Relaxed structures: Fd-3m Ge(110) on Fd-3m Si(100)

2 cells of Ge(110) on 3 of Si(100), with [1-10] along [011]; the film is strained by +1.8% and −4.0% in the plane and +0.3% along its normal. The learned potential PET-MAD placed the film on the substrate, for up to three pairs of terminations. DFT then relaxed up to 6 Å on each side of the interface, with the rest of the substrate held and the rest of the film rigid, and the same atoms of each slab alone.

The interface (Ge44H10Si51), relaxed in r2SCAN+rVV10:
105
Lattice="3.8403 0 0 0 11.5209 0 0 0 60.48" pbc="T T F"
H 1.923 1.66 7.142
H 1.923 5.5 7.142
H 1.923 9.34 7.142
H 1.915 3.691 8.292
H 1.915 7.531 8.292
H 1.915 11.371 8.292
Si 1.92 2.223 8.516
Si 1.92 6.063 8.516
Si 1.92 9.904 8.516
Si 3.839 1.896 9.807
Si 3.839 5.736 9.807
Si 3.839 9.576 9.807
Si 0 3.818 11.164
Si 0 7.658 11.164
Si 0 11.498 11.164
Si 1.92 0.002 12.52
Si 1.92 3.842 12.52
Si 1.92 7.683 12.52
Si 1.92 1.92 13.874
Si 1.92 5.76 13.874
Si 1.92 9.601 13.874
Si 0 1.92 15.232
Si 0 5.76 15.232
Si 0 9.601 15.232
Si 0 0 16.59
Si 0 3.84 16.59
Si 0 7.681 16.59
Si 1.92 0 17.947
Si 1.92 3.84 17.947
Si 1.92 7.681 17.947
Si 1.92 1.92 19.305
Si 1.92 5.76 19.305
Si 1.92 9.601 19.305
Si 0 1.92 20.663
Si 0 5.76 20.663
Si 0 9.601 20.663
Si 0 0 22.021
Si 0 3.84 22.021
Si 0 7.681 22.021
Si 1.92 0 23.378
Si 1.92 3.84 23.378
Si 1.92 7.681 23.378
Si 1.92 1.92 24.736
Si 1.92 5.76 24.736
Si 1.92 9.601 24.736
Si 0.012 1.899 26.119
Si 3.824 5.797 26.091
Si 0.003 9.577 26.09
Si 0.009 3.873 27.413
Si 3.695 7.697 27.507
Si 0.117 11.459 27.469
Si 1.93 3.928 28.764
Si 2.064 11.462 28.844
Si 1.737 7.753 28.91
Si 2.102 1.97 29.933
Si 2.007 5.765 30.234
Si 1.692 9.69 30.423
Ge 0.149 6.128 31.774
Ge 0.465 11.276 32.085
Ge 2.359 1.327 32.151
Ge 2.237 8.013 32.167
Ge 0.282 4.607 33.838
Ge 2.225 3.077 33.925
Ge 0.368 10.311 34.301
Ge 2.286 8.903 34.393
Ge 0.329 5.876 36.014
Ge 0.319 0.329 36.146
Ge 2.235 1.79 36.054
Ge 2.252 7.33 36.178
Ge 2.245 3.099 38.096
Ge 0.325 4.572 38.096
Ge 2.245 8.86 38.096
Ge 0.325 10.333 38.096
Ge 0.325 0.219 40.102
Ge 2.245 1.692 40.103
Ge 0.325 5.98 40.102
Ge 2.245 7.453 40.103
Ge 2.245 3.099 42.109
Ge 0.325 4.572 42.109
Ge 2.245 8.86 42.109
Ge 0.325 10.333 42.109
Ge 0.325 0.219 44.116
Ge 2.245 1.692 44.116
Ge 0.325 5.98 44.116
Ge 2.245 7.453 44.116
Ge 2.245 3.099 46.123
Ge 0.325 4.572 46.123
Ge 2.245 8.86 46.123
Ge 0.325 10.333 46.123
Ge 0.328 0.218 48.127
Ge 2.248 1.693 48.127
Ge 0.328 5.979 48.127
Ge 2.248 7.453 48.127
Ge 2.249 3.099 50.131
Ge 0.33 4.573 50.132
Ge 2.249 8.86 50.131
Ge 0.33 10.333 50.132
Ge 0.329 0.239 52.104
Ge 2.249 1.675 52.104
Ge 0.329 6 52.104
Ge 2.249 7.435 52.104
H 2.252 2.57 53.357
H 0.333 5.1 53.352
H 2.252 8.331 53.357
H 0.333 10.86 53.352

The strained slab of Fd-3m Ge(110) alone (Ge44H4), relaxed in r2SCAN+rVV10:
48
Lattice="3.8403 0 0 0 11.5209 0 0 0 35.84" pbc="T T F"
Ge 0.314 5.719 7.125
Ge 0.314 11.48 7.125
Ge 2.234 1.226 7.927
Ge 2.235 6.987 7.927
Ge 0.317 4.598 9.402
Ge 0.316 10.359 9.402
Ge 2.237 3.105 9.46
Ge 2.236 8.865 9.46
Ge 0.317 0.199 11.455
Ge 2.237 1.679 11.484
Ge 0.317 5.96 11.455
Ge 2.237 7.44 11.484
Ge 2.237 3.097 13.482
Ge 0.318 4.571 13.482
Ge 2.237 8.858 13.482
Ge 0.318 10.331 13.482
Ge 0.317 0.217 15.489
Ge 2.238 1.69 15.489
Ge 0.317 5.978 15.489
Ge 2.238 7.451 15.489
Ge 2.237 3.097 17.495
Ge 0.318 4.571 17.495
Ge 2.237 8.858 17.495
Ge 0.318 10.331 17.495
Ge 0.317 0.217 19.502
Ge 2.238 1.69 19.502
Ge 0.317 5.978 19.502
Ge 2.238 7.451 19.502
Ge 2.237 3.097 21.509
Ge 0.318 4.571 21.509
Ge 2.237 8.858 21.509
Ge 0.318 10.331 21.509
Ge 0.32 0.216 23.514
Ge 2.24 1.691 23.513
Ge 0.32 5.977 23.514
Ge 2.24 7.451 23.513
Ge 2.242 3.097 25.517
Ge 0.322 4.571 25.518
Ge 2.242 8.858 25.517
Ge 0.322 10.331 25.518
Ge 0.322 0.237 27.49
Ge 2.242 1.673 27.49
Ge 0.322 5.997 27.49
Ge 2.242 7.433 27.49
H 2.244 2.568 28.743
H 0.325 5.098 28.739
H 2.244 8.329 28.743
H 0.325 10.858 28.739
